Relaxed surfaces of SnGe2Si (I-42d)

Miller indices refer to the conventional cell with roughly a = 5.9 Å, c = 11.7 Å. A slab's termination, or an adsorbate's site, needn't be the most stable one. Unless it was free, the lattice is the bulk crystal's, which may come from another functional.

A (001) slab (12 Ge, 6 Si and 6 Sn atoms), relaxed in r2SCAN with the first 12 atoms held:
24
Lattice="5.8371 0 0 0 5.8371 0 0 0 30.1968" pbc="T T F"
Ge 1.262 1.459 11.481
Ge 4.575 4.378 11.481
Sn 2.919 0 12.928
Si 0 2.919 12.928
Ge 4.378 1.656 14.375
Ge 1.459 4.181 14.375
Sn 0 0 15.822
Si 2.919 2.919 15.822
Ge 1.656 1.459 17.269
Ge 4.181 4.378 17.269
Si 2.919 0 18.716
Sn 0 2.919 18.716
Sn 0.622 2.704 6.809
Si 2.449 0.908 7.834
Ge 4.636 1.468 8.471
Ge 1.475 4.689 8.568
Si 5.788 0.008 10.031
Sn 2.892 2.986 9.998
Ge 4.332 1.235 20.19
Ge 1.479 4.62 20.181
Sn 2.988 2.984 21.684
Si 5.753 5.738 21.663
Ge 0.597 2.125 22.431
Ge 4.95 3.959 23.242

A (101) slab (24 Ge, 12 Si and 12 Sn atoms), relaxed in r2SCAN:
48
Lattice="5.8371 0 0 0 12.9643 0 0 0 29.916" pbc="T T F"
Ge 4.917 11.788 7.308
Ge 4.384 6.859 8.179
Sn 5.552 9.335 8.241
Sn 1.957 2.88 8.37
Ge 1.094 0.244 8.523
Si 3.101 11.783 9.037
Si 0.123 4.986 9.081
Ge 1.93 9.696 9.606
Ge 4.414 3.18 9.683
Si 3.128 7.662 10.233
Si 5.744 1.254 10.427
Ge 1.517 5.9 10.839
Ge 4.339 12.369 10.997
Sn 0.092 10.32 11.6
Sn 2.93 3.887 11.778
Ge 1.242 1.935 12.346
Ge 4.223 8.386 12.284
Sn 0.042 6.456 12.95
Sn 2.895 12.945 13.092
Ge 1.454 10.871 13.829
Ge 4.46 4.413 13.853
Si 0.032 2.527 14.333
Si 2.946 9.031 14.269
Ge 1.684 7.069 14.902
Ge 4.603 0.595 15.014
Si 2.95 5.137 15.583
Si 0.027 11.597 15.647
Ge 1.541 3.25 16.063
Ge 4.373 9.758 16.087
Sn 5.814 7.683 16.824
Sn 2.961 1.208 16.966
Ge 4.161 5.729 17.57
Ge 1.304 12.242 17.632
Sn 0.012 3.777 18.138
Sn 3.01 10.309 18.316
Ge 1.42 8.259 18.919
Ge 4.436 1.764 19.077
Si 2.826 6.41 19.489
Si 0.21 0.002 19.683
Ge 1.495 4.484 20.233
Ge 4.849 10.932 20.31
Si 3.042 2.678 20.835
Si 0.182 8.846 20.879
Ge 4.012 7.419 21.393
Sn 4.875 4.784 21.546
Ge 1.465 0.805 21.737
Sn 2.633 11.293 21.675
Ge 1.999 8.84 22.608

A (001) slab (24 Ge, 12 Si and 12 Sn atoms), relaxed in r2SCAN:
48
Lattice="5.8371 0 0 0 11.6743 0 0 0 31.6438" pbc="T T F"
Ge 4.715 6.752 7.163
Ge 0.27 4.638 7.859
Sn 3.427 0.6 8.096
Sn 2.696 5.673 8.648
Si 5.402 2.531 8.79
Si 5.385 8.257 8.943
Ge 4.583 10.368 9.785
Ge 1.452 1.43 9.87
Ge 4.505 4.397 10.162
Ge 1.337 7.337 10.18
Si 0.181 11.617 11.345
Sn 3.069 8.839 11.446
Sn 2.899 2.831 11.569
Si 0.04 5.83 11.563
Ge 4.527 1.194 12.849
Ge 1.563 10.424 12.917
Ge 1.506 4.559 12.99
Ge 4.451 7.141 12.958
Si 3.049 11.668 14.344
Sn 0.048 2.878 14.385
Si 2.975 5.858 14.387
Sn 0.119 8.768 14.384
Ge 1.757 1.441 15.787
Ge 4.24 4.378 15.822
Ge 4.284 10.215 15.822
Ge 1.757 7.315 15.857
Si 2.975 2.897 17.257
Sn 0.048 5.877 17.259
Si 3.049 8.762 17.3
Sn 0.119 11.662 17.26
Ge 4.451 1.615 18.686
Ge 1.506 4.197 18.654
Ge 1.563 10.006 18.727
Ge 4.527 7.561 18.795
Si 0.04 2.926 20.081
Sn 2.899 5.924 20.075
Sn 3.069 11.591 20.198
Si 0.181 8.813 20.299
Ge 1.337 1.419 21.463
Ge 4.505 4.359 21.481
Ge 1.452 7.325 21.774
Ge 4.583 10.062 21.859
Si 5.385 0.498 22.701
Si 5.402 6.224 22.854
Sn 2.696 3.083 22.996
Sn 3.427 8.156 23.548
Ge 0.27 4.118 23.785
Ge 4.715 2.003 24.481

A (112) slab (16 Ge, 8 Si and 8 Sn atoms), relaxed in r2SCAN with the first 16 atoms held:
32
Lattice="7.1089 0 0 0 8.255 0 0 0 25.315" pbc="T T F"
Ge 0.061 3.988 10.501
Ge 3.615 6.33 10.501
Ge 7.008 0.139 10.727
Ge 3.454 1.925 10.727
Si 4.712 0 11.454
Si 1.158 2.064 11.454
Sn 4.712 4.127 11.454
Sn 1.158 6.191 11.454
Ge 1.219 2.203 13.861
Ge 4.773 8.116 13.861
Ge 4.612 4.267 14.088
Ge 1.057 6.052 14.088
Sn 2.316 0 14.814
Sn 5.87 2.064 14.814
Si 2.316 4.127 14.814
Si 5.87 6.191 14.814
Ge 5.478 2.217 6.797
Ge 1.924 8.101 6.797
Ge 1.674 4.184 8.022
Ge 5.228 6.135 8.022
Sn 6.698 0.148 8.069
Sn 3.144 1.915 8.069
Si 6.419 4.011 8.091
Si 2.865 6.308 8.091
Ge 2.286 4.076 17.219
Ge 5.84 6.243 17.219
Si 6.913 0.071 17.513
Si 3.359 1.992 17.513
Ge 5.744 2.124 17.547
Ge 2.19 8.195 17.547
Sn 7.091 4.247 18.62
Sn 3.537 6.071 18.62

A (110) slab (12 Ge, 6 Si and 6 Sn atoms), relaxed in r2SCAN:
24
Lattice="7.1089 0 0 -2.316 6.721 0 0 0 24.877" pbc="T T F"
Ge 2.447 6.087 6.77
Ge -0.22 2.456 7.155
Sn 2.155 3.598 7.694
Si 6.778 0.139 7.813
Ge -1.12 5.701 9.191
Sn 1.367 6.636 9.233
Si -1.051 3.297 9.295
Ge 3.765 2.566 9.501
Ge 0.181 2.592 11.252
Si 2.493 3.274 11.447
Sn -2.235 6.683 11.408
Ge 2.421 5.694 11.486
Ge 3.579 2.334 13.391
Si 1.335 6.634 13.43
Sn -1.077 3.323 13.469
Ge -0.977 5.953 13.625
Ge 2.607 5.927 15.376
Sn 2.525 3.276 15.644
Si -2.209 6.658 15.582
Ge 0.038 2.34 15.686
Si 5.62 3.5 17.064
Sn 3.313 0.237 17.183
Ge -1.378 5.817 17.722
Ge 3.605 2.727 18.107

A (100) slab (16 Ge, 8 Si and 8 Sn atoms), relaxed in r2SCAN:
32
Lattice="5.8371 0 0 0 11.5759 0 0 0 25.9543" pbc="T T F"
Ge 4.581 7.741 7.34
Ge 0.435 9.593 7.892
Sn 3.239 2.538 8.166
Sn 5.415 0.428 8.617
Si 2.686 8.743 8.65
Si 5.441 6.254 9.035
Ge 4.553 4.194 9.942
Ge 1.559 7.114 9.989
Ge 1.582 1.477 10.098
Ge 4.086 10.12 10.075
Si 0.105 2.863 11.447
Si 2.86 0.016 11.523
Sn 5.748 8.626 11.532
Sn 3.004 5.628 11.583
Ge 4.417 1.417 12.705
Ge 1.65 10.063 12.943
Ge 1.268 4.275 13.012
Ge 4.339 7.205 13.249
Sn 3.007 2.838 14.422
Si 0.059 5.804 14.432
Sn 5.752 11.416 14.371
Si 2.813 8.651 14.507
Ge 4.67 4.332 15.879
Ge 1.336 7.265 15.856
Ge 1.359 1.326 15.965
Ge 4.203 9.982 16.013
Si 3.315 0.466 16.919
Si 0.232 2.955 17.304
Sn 3.341 6.216 17.337
Sn 5.517 8.326 17.788
Ge 2.484 3.805 18.062
Ge 4.175 1.953 18.614

A (114) slab (20 Ge, 10 Si and 10 Sn atoms), relaxed in r2SCAN with the first 16 atoms held:
40
Lattice="8.255 0 0 4.1275 10.0819 0 0 0 25.1028" pbc="T T F"
Ge 8.394 9.28 10.694
Si 4.127 6.646 10.774
Sn 8.255 6.646 10.774
Ge 3.988 9.052 10.854
Ge 1.925 2.549 11.879
Ge 6.33 2.321 12.039
Sn 6.191 9.997 11.959
Si 10.319 9.997 11.959
Sn 4.127 3.266 13.144
Si 8.255 3.266 13.144
Ge 4.267 5.9 13.064
Ge 8.116 5.673 13.224
Ge 10.18 9.252 14.249
Si 6.191 6.617 14.329
Sn 10.319 6.617 14.329
Ge 6.33 9.024 14.408
Ge 6.387 9.193 6.946
Sn 9.614 6.438 7.115
Ge 10.28 8.929 7.753
Ge 8.518 2.678 7.908
Si 7.128 7.17 7.886
Si 8.223 9.993 8.326
Sn 0.187 0.017 8.39
Ge 4.068 2.211 8.945
Sn 6.441 3.234 9.499
Ge 6.01 5.863 9.493
Si 1.99 3.262 9.564
Ge 10.453 5.685 9.627
Ge 8.246 2.533 15.464
Sn 4.126 9.935 15.567
Si 8.296 9.876 15.579
Ge 4.217 2.245 15.693
Si 2.149 3.285 16.094
Ge 5.939 5.816 16.605
Ge 10.324 5.541 16.846
Si 3.908 6.998 17.196
Sn 6.27 3.17 17.272
Sn 8.181 7.1 17.323
Ge 11.624 9.13 18.009
Ge 9.032 9.47 17.958

A (103) slab (32 Ge, 16 Si and 16 Sn atoms), relaxed in r2SCAN:
64
Lattice="5.8371 0 0 0 20.9917 0 0 0 27.1556" pbc="T T F"
Ge 2.269 6.19 7.38
Ge 1.398 10.425 7.784
Sn 5.629 2.506 8.087
Si 5.086 18.789 8.065
Si 2.712 8.4 8.262
Ge 4.546 0.032 8.518
Ge 1.319 14.977 8.479
Ge 3.942 4.667 8.731
Sn 2.63 12.627 8.753
Sn 0.206 6.277 9.134
Sn 3.132 17.063 9.082
Ge 1.253 19.001 9.409
Ge 4.685 8.524 9.493
Si 0.209 10.454 9.928
Si 2.607 20.961 9.91
Ge 1.453 2.069 10.239
Ge 4.781 12.479 10.264
Si 0.218 14.515 10.675
Si 2.885 3.956 10.804
Ge 4.455 16.258 11.252
Ge 1.475 5.79 11.377
Sn 3 7.952 11.542
Sn 5.804 18.458 11.66
Ge 4.055 20.498 11.87
Ge 1.403 10.018 11.967
Sn 5.72 1.525 12.311
Sn 3.074 12.042 12.323
Ge 4.31 3.697 12.729
Ge 1.557 14.175 12.666
Si 5.814 5.528 13.218
Si 3.023 16.014 13.174
Ge 4.642 7.586 13.577
Ge 1.724 18.029 13.579
Si 2.895 20.087 13.938
Si 0.104 9.601 13.982
Ge 1.391 0.927 14.427
Ge 4.476 11.441 14.49
Sn 2.802 3.099 14.845
Sn 0.156 13.573 14.833
Ge 4.321 15.598 15.188
Ge 1.136 5.117 15.285
Sn 2.886 7.158 15.496
Sn 0.081 17.663 15.614
Ge 4.393 19.825 15.779
Ge 1.536 9.358 15.903
Si 5.804 0.668 16.352
Si 3.137 11.101 16.48
Ge 4.372 2.555 16.916
Ge 1.862 13.137 16.892
Si 5.526 4.655 17.245
Si 3.128 15.162 17.228
Ge 4.171 6.615 17.746
Ge 1.766 17.092 17.662
Sn 3.125 19.339 18.021
Sn 0.213 8.553 18.073
Sn 5.549 12.989 18.402
Ge 1.023 20.948 18.425
Ge 1.627 4.592 18.638
Ge 4.237 10.639 18.677
Si 5.63 17.215 18.893
Sn 2.71 2.118 19.069
Si 2.167 6.827 19.091
Ge 4.317 15.19 19.371
Ge 5.188 19.426 19.776

A (103) slab (32 Ge, 16 Si and 16 Sn atoms), relaxed in r2SCAN:
64
Lattice="5.8371 0 0 0 20.9917 0 0 0 27.1556" pbc="T T F"
Ge 2.279 6.17 7.395
Ge 1.402 10.414 7.791
Sn 5.667 2.518 8.013
Si 5.089 18.806 8.132
Si 2.707 8.383 8.266
Ge 4.541 0.064 8.509
Ge 1.304 14.959 8.469
Ge 3.948 4.635 8.725
Sn 2.631 12.617 8.75
Sn 0.2 6.265 9.133
Sn 3.128 17.032 9.089
Ge 1.283 18.988 9.42
Ge 4.682 8.513 9.5
Si 0.205 10.445 9.927
Si 2.612 20.971 9.909
Ge 1.435 2.068 10.223
Ge 4.78 12.472 10.268
Si 0.219 14.509 10.677
Si 2.879 3.95 10.795
Ge 4.46 16.255 11.258
Ge 1.469 5.778 11.378
Sn 2.994 7.939 11.545
Sn 5.798 18.463 11.66
Ge 4.054 20.508 11.872
Ge 1.403 10.011 11.967
Sn 5.725 1.53 12.308
Sn 3.071 12.038 12.325
Ge 4.299 3.691 12.726
Ge 1.561 14.175 12.666
Si 5.806 5.519 13.216
Si 3.019 16.018 13.175
Ge 4.643 7.579 13.58
Ge 1.724 18.037 13.576
Si 2.888 20.096 13.94
Si 0.1 9.597 13.98
Ge 1.38 0.933 14.429
Ge 4.479 11.441 14.49
Sn 2.806 3.094 14.848
Sn 0.152 13.578 14.831
Ge 4.322 15.605 15.188
Ge 1.135 5.108 15.283
Sn 2.879 7.152 15.495
Sn 0.075 17.677 15.61
Ge 4.387 19.838 15.778
Ge 1.542 9.361 15.897
Si 5.798 0.674 16.36
Si 3.137 11.107 16.478
Ge 4.353 2.556 16.933
Ge 1.862 13.144 16.887
Si 5.531 4.645 17.247
Si 3.124 15.17 17.228
Ge 4.201 6.628 17.736
Ge 1.763 17.103 17.656
Sn 3.119 19.35 18.022
Sn 0.209 8.583 18.067
Sn 5.549 12.999 18.405
Ge 1.029 20.981 18.43
Ge 1.622 4.56 18.646
Ge 4.223 10.656 18.687
Si 5.626 17.232 18.889
Si 2.17 6.81 19.024
Sn 2.748 2.106 19.142
Ge 4.321 15.202 19.364
Ge 5.197 19.445 19.761

A (102) slab (20 Ge, 10 Si and 10 Sn atoms), relaxed in r2SCAN:
40
Lattice="5.8371 0 0 0 16.4405 0 0 0 22.7771" pbc="T T F"
Ge 4.279 2.308 6.752
Ge 4.556 6.191 6.924
Ge 3.989 14.367 7.005
Ge 4.255 10.052 7.176
Sn 5.456 0.073 7.634
Si 5.488 4.142 7.74
Sn 5.528 12.313 7.771
Si 5.546 8.157 7.912
Sn 3.121 2.019 9.23
Sn 3.097 6.104 9.206
Ge 1.665 8.346 9.196
Ge 1.4 4.07 9.339
Si 3.073 10.303 9.298
Ge 1.795 12.347 9.348
Si 3.095 14.39 9.3
Ge 1.587 16.286 9.395
Ge 4.467 14.545 11.302
Ge 4.683 2.02 11.389
Si 0.168 4.052 11.421
Sn 0.081 8.149 11.362
Ge 4.28 10.24 11.389
Sn 0.081 12.332 11.415
Si 0.168 16.429 11.356
Ge 4.467 5.936 11.475
Ge 1.587 4.195 13.382
Ge 1.795 8.134 13.43
Ge 1.4 16.411 13.438
Sn 3.121 2.021 13.547
Si 3.095 6.091 13.477
Si 3.073 10.178 13.479
Ge 1.665 12.135 13.581
Sn 3.097 14.377 13.571
Si 5.546 12.324 14.865
Sn 5.528 8.168 15.006
Si 5.488 16.339 15.037
Sn 5.456 3.968 15.143
Ge 4.255 10.429 15.601
Ge 3.989 6.114 15.772
Ge 4.556 14.29 15.853
Ge 4.279 1.733 16.025

A (211) slab (16 Ge, 8 Si and 8 Sn atoms), relaxed in r2SCAN with the first 13 atoms held:
32
Lattice="7.1089 0 0 -0.0805 10.8938 0 0 0 23.976" pbc="T T F"
Ge 4.733 9.95 10.091
Sn 5.87 5.438 10.323
Ge 3.413 6.268 10.813
Sn 4.712 1.546 10.96
Ge 2.255 2.481 11.192
Si 3.474 8.548 11.596
Ge 1.178 9.273 11.743
Si 2.316 4.656 12.233
Ge 0.02 5.276 12.637
Sn 1.158 0.764 12.87
Ge 5.81 1.594 13.36
Sn 7.028 7.766 13.506
Ge 4.571 8.701 13.739
Ge 2.321 3.702 7.38
Sn 3.748 10.513 7.594
Si 4.105 2.313 7.931
Sn 2.865 6.327 8.061
Ge 1.492 0.017 8.718
Si 1.155 2.366 9.01
Ge 5.981 3.07 9.13
Ge 0.511 7.027 9.088
Si -0.064 9.288 9.666
Si 5.931 3.813 14.249
Ge 3.571 4.616 14.341
Si 4.769 10.872 14.818
Sn 2.943 7.119 15.095
Ge 2.576 0.563 15.185
Sn 1.857 3.029 15.628
Si 0.71 10.159 15.982
Ge 0.597 7.743 16.186
Ge 6.55 3.196 16.579
Ge 6.134 0.593 16.779

A (116) slab (24 Ge, 12 Si and 12 Sn atoms), relaxed in r2SCAN with the first 20 atoms held:
48
Lattice="8.255 0 0 0 13.6684 0 0 0 24.7668" pbc="T T F"
Sn 0 6.19 10.636
Si 4.127 6.19 10.636
Sn 2.064 13.024 10.636
Si 6.191 13.024 10.636
Ge 1.925 1.964 11.014
Ge 0.139 8.798 11.014
Ge 6.33 1.712 11.131
Ge 3.988 8.546 11.131
Si 0 2.451 12.383
Sn 4.127 2.451 12.383
Si 2.064 9.285 12.383
Sn 6.191 9.285 12.383
Ge 4.267 5.059 12.761
Ge 6.052 11.893 12.761
Ge 8.116 4.807 12.879
Ge 2.203 11.641 12.879
Sn 2.064 5.546 14.131
Si 6.191 5.546 14.131
Sn 0 12.38 14.131
Si 4.127 12.38 14.131
Sn 0.688 13.579 7.082
Ge 3.895 2.542 7.413
Ge 1.859 8.221 7.585
Si 3.2 0.346 7.947
Ge 0.2 2.29 8.125
Ge 6.225 8.454 8.468
Sn 3.88 9.7 8.716
Sn 6.092 3.193 8.789
Si 0.08 9.641 8.8
Si 2.15 3.402 8.873
Ge 2.186 5.86 9.219
Ge 6.062 5.982 9.233
Ge 4.309 12.361 9.201
Ge 8.14 12.149 9.286
Ge 4.084 1.027 14.547
Ge 0.218 1.327 14.505
Ge 2.012 8.261 14.605
Ge 6.095 7.96 14.797
Si 8.116 9.085 15.37
Ge 3.175 3.724 15.81
Si 2.174 1.506 15.92
Sn 6.262 1.562 15.972
Ge 4.147 11.425 16.342
Ge 5.539 4.288 16.362
Sn 4.014 8.653 16.459
Ge 0.015 11.252 16.568
Si 6.224 12.536 16.639
Sn 2.151 12.841 17.607

A (213) slab (20 Ge, 10 Si and 10 Sn atoms), relaxed in r2SCAN with the first 15 atoms held:
40
Lattice="7.1089 0 0 2.3965 12.8304 0 0 0 24.8933" pbc="T T F"
Ge 3.454 9.134 10.529
Si 4.712 7.087 10.726
Ge 7.17 11.185 10.851
Si 8.267 9.078 11.267
Ge 1.219 0.615 11.464
Sn 4.712 11.07 11.807
Ge 4.612 2.548 12.223
Sn 5.87 0.231 12.348
Ge 1.057 4.271 12.691
Si 2.316 2.223 12.889
Ge 4.773 6.322 13.013
Si 5.87 4.215 13.429
Ge 8.328 8.582 13.626
Sn 2.316 6.206 13.97
Ge 4.612 10.514 14.386
Sn 7.911 7.918 7.307
Ge 6.098 9.848 7.786
Ge 3.359 1.267 7.902
Sn 3.305 9.671 7.913
Ge 9.302 12.058 8.41
Si 6.898 12.025 8.566
Ge 3.718 5.68 8.967
Si 1.215 1.079 9.084
Ge 7.09 3.123 9.271
Sn 4.459 3.142 9.567
Ge 6.996 7.507 9.96
Sn 1.34 5.218 10.137
Sn 5.885 8.176 14.554
Ge 8.294 12.354 14.952
Si 2.273 10.196 15.079
Si 5.934 12.358 15.057
Ge 2.387 1.593 15.223
Ge 6.007 3.64 15.782
Sn 7.17 1.302 16.581
Ge 2.357 5.556 16.595
Si 7.069 5.635 16.581
Sn 3.647 3.194 17.03
Si 3.635 7.565 16.986
Ge 6.134 7.731 17.229
Ge 2.004 9.259 17.331

A (111) slab (24 Ge, 12 Si and 12 Sn atoms), relaxed in r2SCAN with the first 19 atoms held:
48
Lattice="8.255 0 0 -4.1275 12.2897 0 0 0 25.5883" pbc="T T F"
Sn 2.064 2.033 10.673
Si 6.191 2.033 10.673
Ge -2.203 9.587 11.028
Ge 2.203 9.494 11.29
Sn 0 10.903 11.645
Si 4.127 10.903 11.645
Ge 0.139 6.168 12
Ge 3.988 6.075 12.262
Sn -2.064 7.485 12.617
Si 2.064 7.485 12.617
Ge 6.052 2.749 12.972
Ge 2.203 2.656 13.234
Sn 0 4.066 13.589
Si 4.127 4.066 13.589
Ge 4.267 11.62 13.944
Ge -0.139 11.527 14.206
Si 2.064 0.647 14.561
Sn 6.191 0.647 14.561
Ge 1.925 8.201 14.915
Ge 1.888 10.843 6.711
Ge -1.826 10.629 7.263
Ge 4.295 7.384 7.748
Sn 4.074 11.65 8.011
Si 0.161 11.62 8.164
Sn 2.182 8.85 8.643
Ge 1.903 3.901 8.756
Si -2.21 8.741 8.752
Ge -0.123 7.51 8.868
Sn 3.903 5.5 9.604
Si 0.145 5.281 9.72
Ge 6.221 4.25 9.827
Ge 4.264 0.744 10.055
Ge -0.123 0.631 10.311
Ge -1.908 8.15 15.208
Si 0.036 9.536 15.539
Sn 4.104 9.563 15.595
Ge 4.125 4.808 15.899
Si 6.218 5.916 15.936
Ge 0.057 4.839 16.209
Ge 2.006 1.514 16.841
Si -0.12 2.557 16.85
Sn 2.177 6.426 16.941
Ge 6.094 1.414 17.174
Si 2.125 11.374 17.682
Sn -2.161 11.35 17.798
Sn 4.03 3.005 17.923
Ge 0.165 9.995 17.921
Ge 3.915 9.904 18.317
